Relaxed point defects in Y2TiO5 (Pnma)

Each is one defect in a periodic cell, named by the atoms that it adds and removes. Nearby atoms may have rearranged, and its site needn't be the most stable one. Unless it was free, the lattice is the bulk crystal's, which may come from another functional.

One interstitial Ag atom (AgO60Ti12Y24, charge +1), loosely relaxed in r2SCAN:
97
Lattice="10.3399 0 0 0 11.0615 0 0 0 11.2424" pbc="T T T"
O 2.296 0.91 0.473
O 2.324 4.609 0.481
O 2.296 8.31 0.472
Y 3.78 2.776 0.648
Y 3.78 6.443 0.648
Y 3.797 10.141 0.648
O 5.091 0.927 1.184
O 5.117 4.61 1.182
O 5.092 8.292 1.183
O 7.864 0.918 1.33
O 7.931 4.611 1.304
O 7.863 8.303 1.33
Ti 8.545 2.766 1.35
Ti 8.544 6.455 1.351
Ti 8.43 10.141 1.43
O 10.28 2.751 1.762
O 10.279 6.47 1.762
O 10.16 10.14 2.029
Y 1.196 4.611 2.507
Y 1.221 0.96 2.573
O 2.541 2.778 2.586
O 2.542 6.443 2.585
Y 1.221 8.259 2.574
O 2.5 10.141 2.581
O 7.685 2.767 3.04
O 7.686 6.453 3.041
Y 6.32 0.946 3.14
Y 6.373 4.61 3.12
Y 6.319 8.273 3.14
O 7.588 10.141 3.089
O 5.118 2.787 3.908
O 5.117 6.432 3.908
O 5.084 10.14 3.893
O 2.752 0.934 4.326
Ti 3.381 2.783 4.299
O 2.732 4.61 4.324
Ti 3.38 6.437 4.299
O 2.751 8.286 4.325
Ti 3.357 10.141 4.289
O 10.29 4.608 4.444
O 10.294 0.943 4.459
O 10.292 8.279 4.461
Y 8.943 2.77 4.977
Y 8.945 6.447 4.977
Y 8.943 10.143 4.959
O 7.506 0.936 5.123
O 7.508 4.609 5.13
O 7.507 8.284 5.124
O 2.846 2.773 6.116
O 2.847 6.447 6.116
O 2.836 10.14 6.114
Y 1.408 0.927 6.263
Y 1.406 4.612 6.275
Y 1.41 8.292 6.263
O 0.064 2.767 6.815
O 0.063 6.455 6.817
O 0.045 10.139 6.778
Ti 6.968 0.937 6.935
O 7.61 2.772 6.926
Ti 6.981 4.61 6.949
O 7.61 6.447 6.926
Ti 6.967 8.282 6.936
O 7.575 10.14 6.891
O 5.235 0.934 7.326
O 5.242 4.61 7.339
O 5.234 8.286 7.327
Y 4.017 2.781 8.108
Y 4.016 6.438 8.108
Y 4.02 10.141 8.1
O 2.699 0.931 8.177
O 2.668 4.609 8.204
O 2.699 8.29 8.178
O 7.815 0.921 8.648
O 7.818 8.299 8.647
Y 9.085 10.142 8.621
Y 9.145 2.768 8.731
O 7.827 4.609 8.664
Y 9.146 6.45 8.732
O 0.105 0.892 9.471
O 0.075 4.608 9.493
O 0.104 8.329 9.47
Ti 1.862 0.976 9.852
O 2.472 2.778 9.929
Ti 1.809 4.61 9.899
O 2.471 6.441 9.929
Ti 1.862 8.245 9.851
O 2.475 10.141 9.914
O 5.25 2.768 10.06
O 5.251 6.452 10.059
O 5.262 10.14 10.057
Y 6.58 0.93 10.6
Y 6.593 4.61 10.608
Y 6.581 8.289 10.6
O 8.036 2.75 10.762
O 8.037 6.471 10.761
O 8.075 10.141 10.775
Ag 0.352 10.141 11.163

One interstitial Ag atom (AgO60Ti12Y24, charge +3), loosely relaxed in r2SCAN:
97
Lattice="10.3399 0 0 0 11.0615 0 0 0 11.2424" pbc="T T T"
O 2.277 0.866 0.468
O 2.331 4.615 0.481
O 1.833 8.463 0.463
Y 3.73 2.753 0.645
Y 3.86 6.344 0.7
Y 3.81 10.194 0.686
O 4.943 8.276 1.148
O 5.057 0.945 1.183
O 7.786 0.861 1.241
O 5.136 4.582 1.167
Ti 8.542 2.772 1.331
O 7.957 4.617 1.309
O 7.711 8.357 1.326
Ti 8.51 6.469 1.37
Ti 8.356 10.175 1.497
O 10.268 2.743 1.741
O 10.236 6.521 1.791
O 10.182 10.075 1.821
Y 1.227 0.958 2.538
Y 1.162 4.616 2.5
O 2.514 2.778 2.573
O 2.537 6.455 2.558
O 2.48 10.121 2.595
Y 1.226 8.235 2.692
O 7.686 2.725 3.004
O 7.661 6.47 3.046
Y 6.383 4.591 3.129
O 7.614 10.158 3.147
Y 6.28 0.968 3.164
Y 6.276 8.266 3.17
O 5.081 10.148 3.844
O 5.104 2.799 3.898
O 5.111 6.405 3.872
O 2.758 0.94 4.308
Ti 3.366 2.789 4.29
O 2.706 4.61 4.296
Ti 3.382 6.413 4.293
O 2.777 8.274 4.344
Ti 3.361 10.152 4.286
O 10.284 0.893 4.415
O 10.281 4.622 4.439
O 10.267 8.3 4.48
Y 8.961 2.758 4.961
Y 8.93 6.444 4.977
Y 8.928 10.149 4.999
O 7.486 0.955 5.129
O 7.513 4.587 5.122
O 7.482 8.282 5.128
O 2.846 2.787 6.111
O 2.872 6.419 6.106
O 2.874 10.151 6.108
Y 1.426 8.283 6.232
Y 1.429 0.933 6.257
Y 1.398 4.614 6.269
O 0.075 2.753 6.795
O 0.072 6.477 6.821
O 0.088 10.137 6.751
Ti 6.974 0.96 6.941
O 7.654 2.764 6.936
Ti 6.992 4.584 6.943
O 7.602 6.432 6.927
Ti 6.995 8.282 6.949
O 7.578 10.16 6.89
O 5.254 4.576 7.335
O 5.245 0.967 7.36
O 5.274 8.286 7.389
Y 3.973 2.78 8.103
Y 4.076 6.407 8.07
O 2.74 8.276 8.088
Y 4.079 10.169 8.065
O 2.695 0.904 8.187
O 2.671 4.649 8.23
Y 9.13 10.199 8.541
O 7.876 8.313 8.641
O 7.82 0.92 8.675
Y 9.198 2.757 8.736
O 7.846 4.594 8.66
Y 9.131 6.416 8.7
O 0.122 0.85 9.441
O 0.172 8.364 9.411
O 0.092 4.632 9.493
Ti 1.996 8.261 9.738
Ti 1.849 0.902 9.863
O 2.401 2.755 9.925
Ti 1.819 4.602 9.904
O 2.649 10.078 9.906
O 2.566 6.513 9.996
O 5.221 2.794 10.062
O 5.299 6.423 10.052
O 5.417 10.162 10.088
Y 6.498 1.035 10.536
Y 6.543 8.24 10.548
Y 6.631 4.613 10.587
O 8.032 2.757 10.755
O 8.077 6.506 10.766
O 8.52 9.98 10.771
Ag 0.009 9.221 11.235

One interstitial Ag atom (AgO60Ti12Y24, charge -1), loosely relaxed in r2SCAN:
97
Lattice="10.3399 0 0 0 11.0615 0 0 0 11.2424" pbc="T T T"
Ag 0.479 10.124 0.184
O 2.335 0.913 0.489
O 2.329 4.61 0.489
O 2.337 8.304 0.486
Y 3.754 2.763 0.636
Y 3.753 6.458 0.634
Y 3.82 10.139 0.648
O 5.118 0.937 1.186
O 5.114 4.61 1.19
O 5.117 8.283 1.186
O 7.927 0.923 1.312
Ti 8.56 2.764 1.342
O 7.926 4.612 1.302
Ti 8.559 6.458 1.342
O 7.922 8.297 1.312
Ti 8.518 10.14 1.358
O 10.293 2.764 1.766
O 10.291 6.458 1.77
Y 1.218 4.611 2.518
O 10.079 10.144 2.516
Y 1.203 0.936 2.604
O 2.546 2.77 2.601
O 2.548 6.451 2.602
Y 1.203 8.283 2.607
O 2.522 10.139 2.588
O 7.678 2.771 3.025
O 7.677 6.451 3.026
O 7.544 10.141 3.025
Y 6.343 0.928 3.132
Y 6.36 4.611 3.111
Y 6.342 8.292 3.133
O 5.117 2.774 3.924
O 5.117 6.446 3.927
O 5.079 10.14 3.938
Ti 3.38 2.764 4.316
O 2.748 4.61 4.336
Ti 3.379 6.457 4.319
Ti 3.347 10.139 4.325
O 2.745 0.926 4.353
O 10.291 4.608 4.4
O 2.744 8.292 4.355
O 10.332 1.038 4.522
O 10.332 8.187 4.526
Y 9.032 10.144 4.794
Y 8.947 2.788 4.971
Y 8.948 6.431 4.97
O 7.546 0.92 5.107
O 7.488 4.61 5.115
O 7.547 8.302 5.107
O 2.853 2.766 6.136
O 2.85 6.453 6.139
O 2.822 10.14 6.144
Y 1.41 4.61 6.261
Y 1.371 0.94 6.366
Y 1.364 8.278 6.381
O 0.035 10.146 6.738
O 0.052 2.853 6.778
O 0.047 6.36 6.774
Ti 7.015 0.905 6.935
O 7.617 2.773 6.907
Ti 6.968 4.61 6.94
O 7.615 6.449 6.907
Ti 7.015 8.317 6.934
O 7.602 10.142 6.913
O 5.277 0.942 7.323
O 5.231 4.609 7.326
O 5.278 8.28 7.321
Y 4.007 2.772 8.132
Y 4.008 6.446 8.13
Y 4.073 10.142 8.097
O 2.763 0.918 8.211
O 2.671 4.608 8.214
O 2.773 8.304 8.213
O 7.839 0.925 8.659
Y 9.144 2.788 8.691
O 7.779 4.61 8.659
Y 9.144 6.433 8.689
O 7.84 8.295 8.66
Y 9.2 10.141 8.765
O 0.2 8.187 9.022
O 0.188 1.034 9.067
O 0.063 4.611 9.504
Ti 1.818 8.321 9.847
Ti 1.819 0.899 9.853
O 2.433 2.76 9.94
Ti 1.8 4.61 9.9
O 2.43 6.457 9.937
O 2.606 10.141 9.897
O 5.243 2.783 10.068
O 5.243 6.437 10.067
O 5.273 10.141 10.052
Y 6.594 0.918 10.598
Y 6.592 4.611 10.616
Y 6.594 8.302 10.597
O 8.048 2.761 10.755
O 8.051 6.462 10.754
O 7.92 10.141 10.765

One interstitial Ag atom (AgO60Ti12Y24, charge -3), loosely relaxed in r2SCAN:
97
Lattice="10.3399 0 0 0 11.0615 0 0 0 11.2424" pbc="T T T"
Ag 0.425 10.135 0.094
O 2.435 0.958 0.508
O 2.342 4.61 0.504
O 2.434 8.263 0.508
Y 3.767 2.761 0.641
Y 3.766 6.459 0.639
Y 3.798 10.14 0.648
O 5.129 0.938 1.193
O 5.137 4.61 1.195
O 5.128 8.282 1.192
O 7.863 0.948 1.33
Ti 8.571 2.734 1.328
O 7.931 4.611 1.287
Ti 8.573 6.485 1.328
O 7.859 8.27 1.331
Ti 8.616 10.139 1.331
O 10.307 2.806 1.815
O 10.308 6.413 1.819
Y 1.159 0.912 2.529
Y 1.227 4.61 2.533
Y 1.16 8.305 2.53
O 2.562 2.766 2.606
O 2.564 6.453 2.606
O 2.539 10.139 2.574
O 10.116 10.14 2.674
O 7.694 2.778 3.038
O 7.694 6.441 3.038
O 7.564 10.14 3.012
Y 6.366 0.916 3.118
Y 6.388 4.609 3.098
Y 6.365 8.303 3.119
O 5.12 2.77 3.924
O 5.119 6.45 3.924
O 5.076 10.139 3.942
Ti 3.379 2.745 4.313
O 2.757 4.61 4.348
Ti 3.377 6.473 4.313
Ti 3.338 10.139 4.32
O 2.742 0.919 4.354
O 10.295 4.609 4.417
O 2.737 8.297 4.356
O 0.008 1.079 4.533
O 0.005 8.144 4.538
Y 9.073 10.142 4.739
Y 8.958 2.787 4.965
Y 8.958 6.433 4.965
O 7.555 0.911 5.111
O 7.483 4.61 5.119
O 7.555 8.31 5.112
O 2.842 2.758 6.146
O 2.843 6.462 6.148
O 2.803 10.14 6.151
Y 1.418 4.61 6.254
Y 1.35 0.941 6.398
Y 1.347 8.278 6.404
O 0.013 10.143 6.711
O 0.046 2.886 6.777
O 0.044 6.332 6.777
Ti 7.004 0.905 6.929
O 7.611 2.774 6.902
Ti 6.961 4.611 6.938
O 7.61 6.447 6.902
Ti 7.005 8.318 6.929
O 7.564 10.142 6.938
O 5.263 0.949 7.302
O 5.222 4.609 7.319
O 5.265 8.274 7.303
Y 3.989 2.763 8.144
Y 3.991 6.457 8.144
Y 4.039 10.142 8.118
O 2.769 0.907 8.231
O 2.669 4.61 8.214
O 2.773 8.312 8.232
O 7.821 0.932 8.657
Y 9.143 2.777 8.679
O 7.776 4.61 8.653
Y 9.144 6.444 8.68
O 7.825 8.29 8.657
Y 9.184 10.143 8.735
O 0.198 1.033 8.942
O 0.204 8.192 8.926
O 0.048 4.61 9.512
Ti 1.782 0.913 9.897
O 2.414 2.779 9.948
Ti 1.791 4.61 9.908
O 2.412 6.443 9.947
Ti 1.783 8.307 9.895
O 2.536 10.141 9.94
O 5.247 2.789 10.064
O 5.248 6.431 10.065
O 5.257 10.141 10.051
Y 6.601 0.912 10.622
Y 6.615 4.61 10.624
Y 6.602 8.309 10.622
O 8.06 2.758 10.734
O 8.061 6.462 10.733
O 7.914 10.141 10.752

One interstitial Ag atom (AgO60Ti12Y24, charge -2, atomic moments summing to 0.8 μB), loosely relaxed in r2SCAN:
97
Lattice="10.3399 0 0 0 11.0615 0 0 0 11.2424" pbc="T T T"
Ag 0.455 10.134 0.132
O 2.385 0.938 0.501
O 2.335 4.61 0.496
O 2.385 8.282 0.5
Y 3.763 2.758 0.636
Y 3.762 6.462 0.636
Y 3.808 10.141 0.644
O 5.124 0.935 1.192
O 5.118 4.609 1.194
O 5.122 8.286 1.191
O 7.898 0.957 1.321
Ti 8.561 2.757 1.338
O 7.914 4.611 1.296
Ti 8.56 6.463 1.338
O 7.891 8.261 1.322
Ti 8.569 10.139 1.355
O 10.3 2.776 1.772
O 10.299 6.445 1.777
Y 1.215 4.61 2.522
Y 1.188 0.923 2.576
O 2.55 2.771 2.604
O 2.552 6.449 2.604
Y 1.189 8.296 2.578
O 2.535 10.14 2.583
O 10.105 10.141 2.591
O 7.688 2.783 3.037
O 7.688 6.437 3.038
O 7.547 10.14 3.024
Y 6.361 0.927 3.122
Y 6.369 4.61 3.106
Y 6.359 8.292 3.122
O 5.117 2.773 3.927
O 5.116 6.446 3.928
O 5.082 10.14 3.942
Ti 3.378 2.756 4.315
O 2.752 4.61 4.34
Ti 3.377 6.464 4.316
Ti 3.349 10.139 4.323
O 2.743 0.923 4.353
O 10.292 4.61 4.409
O 2.742 8.295 4.353
O 0.001 1.059 4.525
O 0 8.163 4.529
Y 9.051 10.141 4.764
Y 8.949 2.787 4.972
Y 8.949 6.433 4.971
O 7.553 0.918 5.109
O 7.485 4.61 5.12
O 7.553 8.303 5.109
O 2.847 2.762 6.139
O 2.845 6.458 6.141
O 2.817 10.139 6.145
Y 1.413 4.61 6.258
Y 1.359 0.937 6.379
Y 1.355 8.283 6.386
O 0.027 10.145 6.725
O 0.05 2.868 6.778
O 0.047 6.349 6.776
Ti 7.011 0.903 6.932
O 7.612 2.773 6.906
Ti 6.963 4.61 6.94
O 7.611 6.448 6.906
Ti 7.011 8.319 6.932
O 7.586 10.142 6.918
O 5.271 0.944 7.311
O 5.224 4.609 7.32
O 5.271 8.278 7.311
Y 4 2.768 8.139
Y 4.001 6.451 8.137
Y 4.061 10.142 8.109
O 2.764 0.914 8.215
O 2.669 4.609 8.212
O 2.77 8.306 8.217
O 7.827 0.928 8.659
Y 9.14 2.783 8.687
O 7.775 4.611 8.656
Y 9.14 6.438 8.686
O 7.83 8.294 8.658
Y 9.189 10.142 8.755
O 0.188 1.036 9.014
O 0.196 8.187 8.993
O 0.058 4.611 9.503
Ti 1.802 0.899 9.87
O 2.425 2.77 9.942
Ti 1.797 4.609 9.903
O 2.423 6.45 9.941
Ti 1.802 8.321 9.867
O 2.585 10.14 9.913
O 5.242 2.788 10.064
O 5.242 6.432 10.064
O 5.27 10.141 10.054
Y 6.602 0.92 10.617
Y 6.597 4.61 10.62
Y 6.602 8.3 10.616
O 8.058 2.77 10.743
O 8.06 6.452 10.742
O 7.911 10.141 10.756

One interstitial Ag atom (AgO60Ti12Y24, atomic moments summing to 0.8 μB), loosely relaxed in r2SCAN:
97
Lattice="10.3399 0 0 0 11.0615 0 0 0 11.2424" pbc="T T T"
O 2.31 0.913 0.491
O 2.31 4.617 0.491
O 2.358 8.295 0.483
Y 3.766 2.766 0.638
Y 3.764 6.453 0.654
Y 3.764 10.138 0.655
O 5.104 0.927 1.185
O 5.105 4.604 1.186
O 5.077 8.295 1.191
O 7.898 0.92 1.308
Ti 8.548 2.765 1.347
O 7.897 4.61 1.307
Ti 8.519 6.44 1.4
O 7.782 8.295 1.351
Ti 8.519 10.151 1.403
O 10.282 2.764 1.757
O 10.219 6.374 1.991
O 10.216 10.22 2.009
Y 1.212 0.937 2.544
Y 1.211 4.594 2.542
Y 1.197 8.297 2.544
O 2.561 2.766 2.588
O 2.529 6.456 2.596
O 2.53 10.137 2.596
O 7.683 2.766 3.035
Y 6.341 0.932 3.124
Y 6.341 4.599 3.125
O 7.626 6.449 3.059
Y 6.306 8.295 3.146
O 7.623 10.142 3.059
O 5.12 2.765 3.921
O 5.094 6.442 3.922
O 5.094 10.149 3.923
O 2.744 0.926 4.335
Ti 3.382 2.766 4.305
O 2.743 4.605 4.335
Ti 3.359 6.455 4.312
Ti 3.359 10.137 4.312
O 2.732 8.296 4.352
O 10.295 0.972 4.457
O 10.295 4.561 4.455
O 10.296 8.294 4.479
Y 8.955 6.432 4.934
Y 8.957 10.16 4.931
Y 8.947 2.766 4.984
O 7.497 0.932 5.119
O 7.496 4.599 5.12
O 7.523 8.296 5.121
O 2.854 2.765 6.127
O 2.828 6.448 6.135
O 2.828 10.144 6.134
Y 1.405 0.937 6.272
Y 1.404 4.594 6.271
Y 1.381 8.296 6.339
O 0.044 6.397 6.745
O 0.043 10.194 6.745
O 0.062 2.766 6.829
Ti 6.967 0.932 6.935
O 7.609 2.765 6.92
Ti 6.967 4.598 6.936
O 7.602 6.442 6.902
Ti 6.991 8.296 6.939
O 7.603 10.15 6.901
O 5.231 0.937 7.331
O 5.231 4.594 7.332
O 5.262 8.296 7.333
Y 3.983 2.766 8.134
Y 4.015 6.438 8.114
Y 4.015 10.154 8.113
O 2.668 0.923 8.217
O 2.668 4.607 8.216
O 2.771 8.296 8.192
Y 9.136 6.42 8.642
Y 9.136 10.171 8.642
O 7.802 0.928 8.654
Y 9.145 2.765 8.731
O 7.801 4.602 8.655
O 7.833 8.296 8.654
O 0.213 8.294 8.999
O 0.068 0.911 9.474
O 0.068 4.619 9.475
Ti 1.801 0.92 9.904
O 2.428 2.765 9.945
Ti 1.801 4.61 9.904
O 2.461 6.455 9.932
Ti 1.878 8.296 9.863
O 2.461 10.137 9.932
O 5.243 2.765 10.062
O 5.253 6.445 10.065
O 5.253 10.148 10.064
Y 6.587 0.923 10.61
Y 6.585 4.606 10.61
Y 6.539 8.297 10.602
O 8.03 2.765 10.76
O 8.064 6.478 10.759
O 8.064 10.115 10.759
Ag 9.867 8.302 11.128

One interstitial Ag atom (AgO60Ti12Y24, charge +2, atomic moments summing to 0.9 μB), loosely relaxed in r2SCAN:
97
Lattice="10.3399 0 0 0 11.0615 0 0 0 11.2424" pbc="T T T"
O 2.28 0.876 0.471
O 2.323 4.614 0.476
O 2.037 8.389 0.462
Y 3.745 2.757 0.639
Y 3.819 6.387 0.671
Y 3.786 10.164 0.661
O 5.064 0.929 1.18
O 5.117 4.608 1.17
O 5.003 8.282 1.161
O 7.808 0.903 1.284
Ti 8.539 2.781 1.34
O 7.936 4.623 1.304
O 7.779 8.336 1.343
Ti 8.522 6.476 1.367
Ti 8.394 10.193 1.476
O 10.267 2.753 1.752
O 10.254 6.513 1.786
O 10.176 10.125 1.906
Y 1.22 0.952 2.539
Y 1.178 4.615 2.5
O 2.522 2.777 2.572
O 2.544 6.45 2.573
O 2.496 10.127 2.594
Y 1.238 8.249 2.66
O 7.68 2.75 3.019
O 7.669 6.46 3.049
Y 6.375 4.604 3.125
O 7.595 10.159 3.124
Y 6.288 0.962 3.154
Y 6.295 8.273 3.155
O 5.106 2.797 3.897
O 5.116 6.418 3.896
O 5.087 10.147 3.882
O 2.753 0.937 4.312
Ti 3.368 2.784 4.289
O 2.715 4.609 4.305
Ti 3.384 6.422 4.3
O 2.771 8.278 4.346
Ti 3.362 10.15 4.294
O 10.287 0.917 4.431
O 10.287 4.615 4.436
O 10.283 8.292 4.478
Y 8.954 2.765 4.96
Y 8.936 6.443 4.974
Y 8.935 10.15 4.982
O 7.493 0.951 5.122
O 7.509 4.595 5.124
O 7.5 8.284 5.122
O 2.848 2.779 6.109
O 2.865 6.423 6.113
O 2.856 10.151 6.114
Y 1.421 0.931 6.26
Y 1.403 4.609 6.272
Y 1.422 8.286 6.252
O 0.07 2.76 6.798
O 0.07 6.457 6.804
O 0.073 10.143 6.755
Ti 6.974 0.951 6.934
O 7.644 2.765 6.928
Ti 6.99 4.589 6.944
O 7.605 6.436 6.922
Ti 6.993 8.285 6.941
O 7.586 10.156 6.888
O 5.241 0.955 7.337
O 5.252 4.576 7.335
O 5.269 8.288 7.351
Y 3.982 2.769 8.108
Y 4.069 6.411 8.08
O 2.761 8.276 8.111
Y 4.061 10.162 8.079
O 2.688 0.914 8.186
O 2.677 4.623 8.214
O 7.861 8.307 8.64
Y 9.118 10.186 8.574
O 7.813 0.924 8.661
Y 9.179 2.759 8.734
O 7.835 4.597 8.662
Y 9.137 6.422 8.696
O 0.181 8.31 9.328
O 0.102 0.86 9.45
O 0.091 4.62 9.482
Ti 1.963 8.241 9.759
Ti 1.834 0.896 9.867
O 2.421 2.75 9.929
Ti 1.82 4.591 9.894
O 2.549 6.47 9.949
O 2.577 10.099 9.892
O 5.239 2.766 10.063
O 5.293 6.444 10.053
O 5.353 10.155 10.072
Y 6.538 0.988 10.562
Y 6.612 4.616 10.595
Y 6.571 8.271 10.573
O 8.035 2.76 10.758
O 8.076 6.498 10.764
O 8.32 10.047 10.772
Ag 0.009 9.218 11.238

One interstitial Zn atom (O60Ti12Y24Zn, charge -2, atomic moments summing to 1.6 μB), loosely relaxed in r2SCAN:
97
Lattice="10.3399 0 0 0 11.0615 0 0 0 11.2424" pbc="T T T"
Zn 0.364 10.11 0.044
O 2.332 0.886 0.506
O 2.322 4.597 0.497
O 2.334 8.313 0.502
Y 3.744 2.742 0.625
Y 3.735 6.458 0.625
Y 3.813 10.131 0.646
O 5.112 0.923 1.179
O 5.096 4.6 1.181
O 5.109 8.276 1.177
O 7.901 0.937 1.314
Ti 8.549 2.749 1.334
O 7.893 4.602 1.288
Ti 8.549 6.452 1.336
O 7.892 8.261 1.315
Ti 8.601 10.127 1.351
O 10.285 2.77 1.769
O 10.284 6.432 1.778
Y 1.208 4.6 2.518
Y 1.169 0.903 2.571
O 2.537 2.753 2.592
O 2.538 6.445 2.594
Y 1.172 8.292 2.579
O 2.527 10.129 2.579
O 10.11 10.126 2.644
O 7.674 2.773 3.029
O 7.674 6.428 3.031
O 7.551 10.13 3.017
Y 6.357 0.91 3.113
Y 6.351 4.601 3.1
Y 6.354 8.288 3.113
O 5.105 2.759 3.909
O 5.104 6.441 3.915
O 5.075 10.13 3.926
O 2.729 0.912 4.346
Ti 3.367 2.746 4.302
O 2.74 4.599 4.325
Ti 3.365 6.456 4.308
O 2.736 8.286 4.345
Ti 3.342 10.127 4.314
O 10.28 4.596 4.409
O 10.328 1.069 4.517
O 10.333 8.137 4.532
Y 9.048 10.132 4.743
Y 8.935 2.781 4.969
Y 8.938 6.417 4.967
O 7.541 0.909 5.1
O 7.463 4.601 5.114
O 7.543 8.292 5.099
O 2.844 2.758 6.127
O 2.834 6.443 6.132
O 2.812 10.127 6.135
Y 1.407 4.598 6.253
Y 1.369 0.932 6.353
Y 1.347 8.265 6.395
O 0.016 10.144 6.69
O 0.048 2.846 6.784
O 0.039 6.334 6.78
Ti 6.987 0.906 6.915
O 7.606 2.766 6.898
Ti 6.951 4.601 6.941
O 7.606 6.435 6.898
Ti 6.989 8.295 6.915
O 7.554 10.132 6.916
O 5.246 0.947 7.289
O 5.215 4.598 7.335
O 5.251 8.256 7.288
Y 3.972 2.752 8.144
Y 3.974 6.445 8.141
Y 4.063 10.133 8.09
O 2.73 0.9 8.2
O 2.652 4.596 8.212
O 2.754 8.302 8.205
O 7.8 0.927 8.64
O 7.805 8.274 8.641
Y 9.142 2.765 8.689
O 7.775 4.6 8.652
Y 9.144 6.436 8.688
Y 9.147 10.13 8.659
O 0.165 8.227 8.976
O 0.138 0.976 9.072
O 0.045 4.6 9.508
Ti 1.794 0.849 9.879
O 2.412 2.749 9.949
Ti 1.785 4.601 9.907
O 2.401 6.443 9.947
Ti 1.792 8.358 9.871
O 2.665 10.134 9.894
O 5.315 10.13 10.046
O 5.238 2.764 10.06
O 5.234 6.437 10.063
Y 6.612 0.9 10.606
Y 6.58 4.6 10.606
Y 6.614 8.3 10.604
O 8.049 2.758 10.741
O 8.053 6.445 10.74
O 7.996 10.131 10.733

One interstitial Zn atom (O60Ti12Y24Zn, charge -1, atomic moments summing to 0.8 μB), loosely relaxed in r2SCAN:
97
Lattice="10.3399 0 0 0 11.0615 0 0 0 11.2424" pbc="T T T"
Zn 0.451 10.196 0.12
O 2.209 0.851 0.48
O 2.321 4.59 0.489
O 2.343 8.306 0.507
Y 3.759 2.753 0.646
Y 3.748 6.455 0.631
Y 3.802 10.121 0.64
O 5.067 0.921 1.169
O 5.094 4.582 1.176
O 5.117 8.28 1.175
O 7.853 0.937 1.298
Ti 8.541 2.75 1.332
O 7.9 4.596 1.289
Ti 8.557 6.449 1.331
O 7.936 8.268 1.298
Ti 8.562 10.162 1.334
O 10.275 2.76 1.78
O 10.293 6.442 1.762
Y 1.202 4.595 2.514
O 10.123 10.084 2.512
Y 1.172 0.918 2.603
O 2.537 2.748 2.586
O 2.55 6.432 2.594
Y 1.201 8.269 2.599
O 2.528 10.133 2.582
O 7.675 2.763 3.029
O 7.685 6.43 3.022
O 7.567 10.149 3.01
Y 6.34 0.917 3.112
Y 6.361 4.6 3.101
Y 6.369 8.289 3.105
O 5.11 2.766 3.905
O 5.115 6.44 3.906
O 5.084 10.127 3.917
O 2.735 0.915 4.345
Ti 3.375 2.756 4.299
O 2.74 4.597 4.323
Ti 3.38 6.444 4.307
O 2.743 8.28 4.347
Ti 3.354 10.124 4.307
O 10.286 4.59 4.42
O 10.313 1.022 4.512
O 10.33 8.161 4.53
Y 9.032 10.118 4.773
Y 8.932 2.771 4.969
Y 8.941 6.42 4.967
O 7.531 0.904 5.098
O 7.479 4.596 5.11
O 7.538 8.291 5.093
O 2.854 2.762 6.12
O 2.84 6.44 6.131
O 2.823 10.127 6.129
Y 1.386 0.921 6.308
Y 1.408 4.595 6.261
Y 1.367 8.271 6.364
O 0.033 10.149 6.734
O 0.058 2.806 6.795
O 0.046 6.35 6.782
Ti 6.999 0.895 6.916
O 7.602 2.76 6.9
Ti 6.957 4.601 6.932
O 7.603 6.436 6.894
Ti 6.985 8.296 6.912
O 7.588 10.123 6.902
O 5.261 0.927 7.31
O 5.22 4.613 7.32
O 5.246 8.273 7.298
Y 4.021 2.777 8.111
Y 3.979 6.453 8.136
Y 4.041 10.126 8.095
O 2.738 0.934 8.173
O 2.663 4.596 8.217
O 2.727 8.304 8.222
O 7.828 0.913 8.637
O 7.779 4.593 8.646
O 7.798 8.274 8.64
Y 9.131 2.768 8.694
Y 9.133 6.425 8.687
Y 9.137 10.106 8.694
O 0.131 8.202 9.082
O 0.148 0.976 9.241
O 0.057 4.594 9.497
Ti 1.845 0.953 9.821
O 2.47 2.754 9.946
Ti 1.792 4.623 9.902
Ti 1.767 8.337 9.886
O 2.548 10.17 9.893
O 2.397 6.448 9.951
O 5.254 10.127 10.046
O 5.241 2.769 10.053
O 5.226 6.427 10.061
Y 6.586 0.907 10.585
Y 6.586 4.598 10.603
Y 6.597 8.289 10.604
O 8.044 2.753 10.737
O 8.04 6.439 10.738
O 7.94 10.131 10.729
